Relaxed point defects in Pd2Te3Cs (R-3m)

Each is one defect in a periodic cell, named by the atoms that it adds and removes. Nearby atoms may have rearranged, and its site needn't be the most stable one. Unless it was free, the lattice is the bulk crystal's, which may come from another functional.

One interstitial H atom (Cs8HPd16Te24, charge -1), loosely relaxed in r2SCAN:
49
Lattice="-7.9814 -4.608 7.329 0 9.2161 7.329 -7.9814 4.608 -7.329" pbc="T T T"
Cs -8.002 4.582 -2.756
Te -8.013 11.453 -1.356
Te -13.933 1.179 -1.32
Te -10.047 1.194 -1.31
Te -2.088 1.185 -1.296
Te -11.963 4.522 -1.308
Te -9.94 8.096 -1.346
Te -6.047 8.055 -1.328
Te -5.963 1.245 -1.245
Te -4.143 4.512 -1.196
Pd -2.041 3.464 0.017
Pd -8.005 6.93 -0.007
Pd -10.012 3.431 0.077
Pd -4.123 6.849 0.081
Pd -6.112 3.447 0.181
Te -9.918 5.736 1.346
Te -8.09 2.27 1.457
Te -6.373 5.65 1.619
Cs -7.928 9.271 2.731
Cs -12.099 2.181 2.81
Cs -3.973 2.338 2.778
Cs -12.043 6.901 4.449
Cs -3.961 6.958 4.405
Cs -8.052 -0.163 4.514
H -8.516 4.107 4.466
Te -9.659 3.554 5.603
Te -7.903 6.936 5.835
Te -5.98 3.488 5.867
Pd -9.897 5.729 7.054
Pd -7.943 2.323 7.157
Pd -5.981 5.759 7.208
Pd -6.005 -1.155 7.322
Pd -4.007 2.293 7.316
Pd -13.961 5.76 7.262
Pd -2.031 5.763 7.297
Pd -11.989 9.171 7.288
Pd -8.007 9.196 7.324
Pd -4.023 9.201 7.341
Pd -0.024 9.213 7.325
Te -9.93 1.214 8.538
Te -11.869 4.669 8.459
Te -10.053 7.89 8.539
Te -6.098 1.146 8.592
Te -4.036 4.681 8.611
Te -13.931 8.008 8.619
Te -5.966 7.977 8.619
Te -2.072 8.016 8.642
Te -8.005 -2.228 8.658
Cs -8.026 4.594 10.047

One interstitial H atom (Cs8HPd16Te24, atomic moments summing to 0.7 μB), loosely relaxed in r2SCAN:
49
Lattice="-7.9814 -4.608 7.329 0 9.2161 7.329 -7.9814 4.608 -7.329" pbc="T T T"
Cs -8.013 4.576 -2.79
Te -13.92 1.179 -1.317
Te -10.042 1.193 -1.313
Te -5.958 1.235 -1.257
Te -2.073 1.174 -1.303
Te -11.967 4.521 -1.322
Te -6.067 8.048 -1.306
Te -9.945 8.096 -1.336
Te -8.002 11.441 -1.343
Te -4.12 4.496 -1.221
Pd -2.038 3.447 0.01
Pd -8.038 6.905 0.01
Pd -10.019 3.429 0.062
Pd -6.108 3.446 0.144
Pd -4.116 6.838 0.068
Te -8.086 2.287 1.434
Te -9.958 5.719 1.353
Te -6.266 5.685 1.482
Cs -7.955 9.296 2.75
Cs -12.112 2.192 2.791
Cs -3.975 2.3 2.777
Cs -3.949 6.965 4.441
Cs -8.042 -0.168 4.505
H -8.543 4.152 4.46
Cs -12.067 6.922 4.46
Te -9.659 3.585 5.594
Te -5.988 3.474 5.934
Te -7.918 6.929 5.875
Pd -9.904 5.727 7.073
Pd -7.979 2.328 7.167
Pd -5.99 5.758 7.238
Pd -6.006 -1.147 7.31
Pd -4.007 2.299 7.318
Pd -13.963 5.75 7.284
Pd -2.029 5.761 7.303
Pd -11.976 9.175 7.291
Pd -8.001 9.2 7.323
Pd -4.015 9.204 7.334
Pd -0.012 9.209 7.324
Te -11.877 4.666 8.494
Te -10.044 7.897 8.539
Te -7.998 -2.228 8.645
Te -6.111 1.148 8.581
Te -9.934 1.18 8.557
Te -4.032 4.69 8.62
Te -13.917 8.01 8.616
Te -5.955 7.988 8.622
Te -2.066 8.019 8.633
Cs -8.021 4.595 10.074

One interstitial H atom (Cs16HPd32Te48, charge +1), relaxed in r2SCAN:
97
Lattice="-7.9814 -13.8241 0 -15.9627 0 0 -7.9814 -4.608 -14.658" pbc="T T T"
Pd -15.973 -18.41 -14.653
Pd -19.942 -11.536 -14.652
Pd -13.966 -8.075 -14.653
Pd -17.987 -14.989 -14.647
Pd -14.067 -14.81 -14.638
Pd -15.873 -11.681 -14.635
Pd -23.915 -11.52 -14.635
Pd -11.937 -11.497 -14.588
Pd -21.939 -8.055 -14.644
Pd -9.966 -8.036 -14.636
Te -23.966 -16.08 -13.354
Te -18.05 -5.809 -13.423
Te -15.994 -16.052 -13.31
Te -25.849 -12.711 -13.299
Te -21.98 -12.719 -13.337
Te -17.91 -12.731 -13.309
Te -19.948 -9.165 -13.327
Te -11.962 -9.117 -13.297
Te -21.903 -5.776 -13.325
Te -13.94 -5.792 -13.347
Te -10.037 -5.758 -13.34
Te -13.896 -12.626 -13.128
Cs -27.913 -16.154 -11.803
Cs -19.987 -16.143 -11.817
Cs -23.92 -9.198 -11.835
Cs -15.976 -9.175 -11.799
Cs -19.958 -11.516 -10.096
Cs -15.977 -4.617 -10.119
Cs -7.979 -4.622 -10.095
Cs -11.882 -11.471 -10.028
Te -22.005 -14.946 -8.652
Te -14.021 -14.94 -8.66
Te -23.931 -11.589 -8.656
Te -15.957 -11.583 -8.658
Te -18.018 -8.028 -8.655
Te -10.033 -8.021 -8.66
Te -19.951 -4.676 -8.653
Te -11.975 -4.669 -8.651
Te -25.879 -14.961 -8.644
Te -17.908 -14.947 -8.647
Te -21.899 -8.036 -8.643
Te -13.924 -8.022 -8.645
Pd -15.962 -16.123 -7.329
Pd -25.931 -12.684 -7.332
Pd -21.944 -12.676 -7.326
Pd -17.954 -12.673 -7.329
Pd -13.966 -12.671 -7.329
Pd -19.955 -9.214 -7.326
Pd -15.966 -9.213 -7.333
Pd -11.979 -9.203 -7.333
Pd -7.984 -9.218 -7.334
Pd -17.955 -5.758 -7.329
Pd -9.979 -5.756 -7.328
Pd -5.985 -5.762 -7.327
Pd -13.978 -5.749 -7.33
Pd -19.952 -2.308 -7.333
Pd -15.958 -2.317 -7.327
Pd -11.971 -2.303 -7.327
Te -19.951 -13.762 -6.001
Te -11.971 -13.766 -6.008
Te -21.893 -10.403 -6.004
Te -18.007 -10.397 -6.015
Te -13.916 -10.396 -6.005
Te -10.041 -10.404 -6.036
Te -15.966 -6.849 -6.001
Te -7.985 -6.847 -6.008
Te -17.903 -3.491 -5.998
Te -14.011 -3.482 -6.002
Te -9.92 -3.485 -6
Te -6.036 -3.483 -6.016
Cs -15.962 -13.821 -4.551
Cs -19.948 -6.906 -4.556
Cs -23.937 -13.829 -4.547
Cs -11.98 -6.898 -4.547
Cs -8.085 -9.276 -2.986
Cs -15.965 -9.216 -2.819
Cs -11.964 -2.301 -2.807
Cs -3.988 -2.306 -2.819
Te -18.037 -12.618 -1.343
Te -13.936 -12.649 -1.333
Te -10.053 -12.642 -1.331
Te -21.947 -12.52 -1.275
Te -11.986 -9.291 -1.33
Te -19.957 -9.22 -1.312
Te -9.847 -5.829 -1.275
Te -5.995 -5.752 -1.309
Te -17.895 -5.723 -1.259
Te -14 -5.721 -1.312
Te -7.973 -2.392 -1.337
Te -15.948 -2.348 -1.31
H -7.078 -8.687 -0.107
Pd -19.992 -13.772 -0.013
Pd -15.986 -13.832 -0.032
Pd -11.996 -13.817 -0.003
Pd -17.977 -10.359 0.001
Pd -13.978 -10.384 -0.006
Pd -9.955 -3.508 -0.016
